Relaxed surfaces of Ge2ZnHf2As2 (P-4m2)

Miller indices refer to the conventional cell with roughly a = 3.7 Å, c = 9.6 Å. A slab's termination, or an adsorbate's site, needn't be the most stable one. Unless it was free, the lattice is the bulk crystal's, which may come from another functional.

A (001) slab (8 As, 8 Ge, 8 Hf and 4 Zn atoms), relaxed in r2SCAN with the first 14 atoms held:
28
Lattice="3.6591 0 0 0 7.3181 0 0 0 32.8285" pbc="T T F"
Ge 0 0 12.377
Ge 1.83 1.83 12.377
Ge 0 3.659 12.377
Ge 1.83 5.489 12.377
Hf 1.83 0 14.538
Hf 1.83 3.659 14.538
As 0 1.83 15.573
As 0 5.489 15.573
Zn 0 0 17.255
Zn 0 3.659 17.255
As 1.83 0 18.936
As 1.83 3.659 18.936
Hf 0 1.83 19.972
Hf 0 5.489 19.972
Zn 0 4.299 7.513
Zn 0 6.678 7.513
As 1.83 0.039 9.118
As 1.83 3.62 9.118
Hf 0 1.83 10.202
Hf 0 5.489 10.236
Ge 0 0 22.14
Ge 1.83 1.83 22.149
Ge 0 3.659 22.14
Ge 1.83 5.489 22.149
Hf 1.83 0 24.377
Hf 1.83 3.659 24.377
As 0 1.83 25.256
As 0 5.489 25.256

A (112) slab (10 As, 10 Ge, 10 Hf and 5 Zn atoms), relaxed in r2SCAN:
35
Lattice="5.1747 0 0 0 11.0425 0 0 0 24.8524" pbc="T T F"
As 1.371 5.257 7.438
Ge 0.025 8.565 7.738
Ge 2.614 8.558 7.733
As 1.284 0.739 7.888
Zn 2.004 3.039 8.06
Hf 3.94 6.023 8.078
Hf 3.861 10.957 8.079
As 3.9 3.923 9.754
Zn 0.162 1.888 9.938
Ge 0.041 7.44 10.108
Ge 2.641 7.438 10.104
Hf 1.328 9.896 10.059
Hf 1.335 4.9 10.252
As 3.93 10.857 10.624
As 1.317 2.775 12.012
Zn 2.481 0.671 12.426
Ge 0.03 6.193 12.426
Ge 2.63 6.193 12.426
Hf 3.919 8.697 12.356
Hf 3.919 3.688 12.496
As 1.317 9.61 12.841
As 3.93 1.528 14.229
Hf 1.335 7.486 14.6
Ge 0.041 4.946 14.744
Ge 2.641 4.947 14.748
Hf 1.328 2.49 14.793
Zn 0.162 10.498 14.914
As 3.9 8.462 15.098
Hf 3.861 1.428 16.773
Hf 3.94 6.362 16.775
Zn 2.004 9.347 16.792
As 1.284 0.604 16.965
Ge 0.025 3.82 17.114
Ge 2.614 3.827 17.119
As 1.371 7.129 17.414

A (103) slab (10 As, 10 Ge, 10 Hf and 5 Zn atoms), relaxed in r2SCAN with the first 14 atoms held:
35
Lattice="3.6591 0 0 0 14.6853 0 0 0 26.7365" pbc="T T F"
Ge 1.83 2.377 11.545
As 0 7.235 11.504
Zn 0 9.72 11.545
Hf 1.83 5.18 11.945
Hf 0 12.893 12.361
Ge 0 1.01 12.761
As 1.83 10.837 12.802
As 0 4.5 13.934
Zn 0 6.985 13.976
Ge 1.83 14.327 13.976
Hf 1.83 2.445 14.375
Hf 0 10.157 14.792
As 1.83 8.102 15.233
Ge 0 12.96 15.191
Hf 0 3.546 7.747
Ge 0 6.373 7.68
As 1.83 1.681 7.91
As 0 9.791 9.007
Ge 1.83 5.212 9.062
Hf 1.83 7.901 9.549
Zn 0 12.066 9.462
Hf 0 0.975 9.859
As 1.83 13.539 10.284
Ge 0 3.763 10.396
Zn 0 4.759 16.31
Ge 1.83 11.57 16.35
As 0 1.765 16.479
Hf 1.83 14.323 16.906
Hf 0 7.467 17.235
Zn 1.83 3.109 17.451
Ge 0 10.133 17.679
As 1.83 5.467 17.92
As 0 13.647 18.856
Hf 1.83 11.773 19.007
Ge 1.83 8.944 19.054

A (111) slab (20 As, 20 Ge, 20 Hf and 10 Zn atoms), relaxed in r2SCAN:
70
Lattice="5.1747 0 0 0 20.1846 0 0 0 27.5044" pbc="T T F"
As 3.901 2.263 8.004
As 1.206 12.569 8.228
Hf 1.302 1.693 8.436
Hf 3.797 11.92 8.489
Zn 2.606 4.358 8.645
Zn 5.15 4.369 8.608
Ge 2.556 9.446 8.602
Ge 5.125 9.455 8.619
Ge 0.025 19.407 8.617
Ge 2.619 19.404 8.611
As 1.282 6.431 8.969
As 3.965 16.149 9.097
Hf 3.874 6.951 9.529
Hf 1.361 17.005 9.536
Zn 0.031 14.159 9.834
Hf 3.916 1.053 10.591
Hf 1.265 11.203 10.67
As 1.338 2.098 10.935
As 3.874 12.232 11.012
Ge 2.578 8.819 11.204
Ge 5.162 8.814 11.209
Ge 0.047 18.85 11.185
Ge 2.624 18.855 11.19
As 3.869 5.36 11.653
As 1.325 15.386 11.672
Hf 1.29 6.362 11.878
Hf 3.935 16.41 11.904
Zn 5.11 3.401 12.463
Zn 2.535 13.478 12.647
Hf 1.318 0.417 13.08
Hf 3.88 10.512 13.14
As 3.907 1.392 13.308
As 1.281 11.499 13.406
Ge 0 8.102 13.752
Ge 2.583 8.102 13.752
Ge 0.034 18.195 13.752
Ge 2.618 18.195 13.752
As 1.281 4.706 14.098
As 3.907 14.813 14.196
Hf 3.88 5.693 14.365
Hf 1.318 15.787 14.424
Zn 2.535 2.727 14.857
Zn 5.11 12.804 15.041
Hf 1.29 9.843 15.627
Hf 3.935 19.98 15.601
As 1.325 0.819 15.833
As 3.869 10.845 15.851
Ge 2.578 7.386 16.3
Ge 5.162 7.39 16.296
Ge 0.047 17.539 16.32
Ge 2.624 17.534 16.314
As 3.874 3.973 16.493
As 1.338 14.106 16.57
Hf 1.265 5.002 16.834
Hf 3.916 15.151 16.914
Zn 0.031 2.045 17.67
Hf 3.874 9.253 17.976
Hf 1.361 19.384 17.968
As 3.965 0.056 18.407
As 1.282 9.774 18.535
Ge 5.125 6.75 18.885
Ge 2.556 6.759 18.902
Zn 2.606 11.846 18.86
Zn 5.15 11.836 18.896
Ge 0.025 16.982 18.887
Ge 2.619 16.986 18.893
Hf 3.797 4.284 19.015
Hf 1.302 14.512 19.069
As 1.206 3.636 19.277
As 3.901 13.942 19.5
